Relaxed point defects in SrIr2B2 (Fddd)

Each is one defect in a periodic cell, named by the atoms that it adds and removes. Nearby atoms may have rearranged, and its site needn't be the most stable one. Unless it was free, the lattice is the bulk crystal's, which may come from another functional.

One Sr vacancy (B24Ir24Sr11), relaxed in r2SCAN:
59
Lattice="0 9.4193 0 -9.0968 0 -5.3529 -18.1935 0 0" pbc="T T T"
Ir -21.968 3.523 -5.29
Ir -15.928 3.53 -5.301
Ir -9.842 3.51 -5.259
Ir -18.943 8.244 -5.301
Ir -25.029 8.264 -5.259
Ir -12.903 8.251 -5.29
Sr -20.459 1.177 -4.015
Sr -14.412 1.177 -4.015
B -23.488 2.815 -4.015
B -17.435 2.82 -4.015
B -11.383 2.815 -4.014
B -20.452 4.249 -4.015
B -14.419 4.249 -4.014
B -8.339 4.234 -4.015
Sr -23.48 5.887 -4.015
Sr -17.435 5.887 -4.015
Sr -11.39 5.887 -4.015
B -20.452 7.525 -4.014
B -14.419 7.525 -4.015
B -8.339 7.54 -4.015
B -23.488 8.959 -4.014
B -17.435 8.954 -4.015
B -11.383 8.959 -4.015
Ir -6.835 3.51 -2.77
Ir -9.842 8.264 -2.77
Ir -18.943 3.53 -2.728
Ir -12.903 3.523 -2.739
Ir -15.928 8.244 -2.728
Ir -21.968 8.251 -2.739
Ir -17.435 1.177 -2.618
Ir -11.36 1.178 -2.619
Ir -5.317 1.177 -2.619
Ir -20.458 5.893 -2.606
Ir -14.413 5.881 -2.606
Ir -8.339 5.887 -2.622
B -9.824 0.468 -1.367
B -6.853 1.887 -1.367
Sr -9.826 3.492 -1.421
B -6.79 5.143 -1.386
B -9.887 6.631 -1.386
Sr -6.852 8.282 -1.421
B -15.95 0.468 -1.31
B -3.79 0.499 -1.338
B -18.921 1.887 -1.31
B -12.887 1.856 -1.338
Sr -15.948 3.492 -1.255
Sr -3.79 3.531 -1.338
B -18.984 5.143 -1.29
B -12.887 5.163 -1.338
B -15.887 6.631 -1.29
B -3.79 6.611 -1.338
Sr -12.887 8.243 -1.338
Sr -18.923 8.282 -1.255
Ir -14.414 1.178 -0.058
Ir -8.339 1.177 -0.058
Ir -2.263 1.177 -0.058
Ir -17.435 5.887 -0.055
Ir -11.361 5.881 -0.07
Ir -5.316 5.893 -0.07
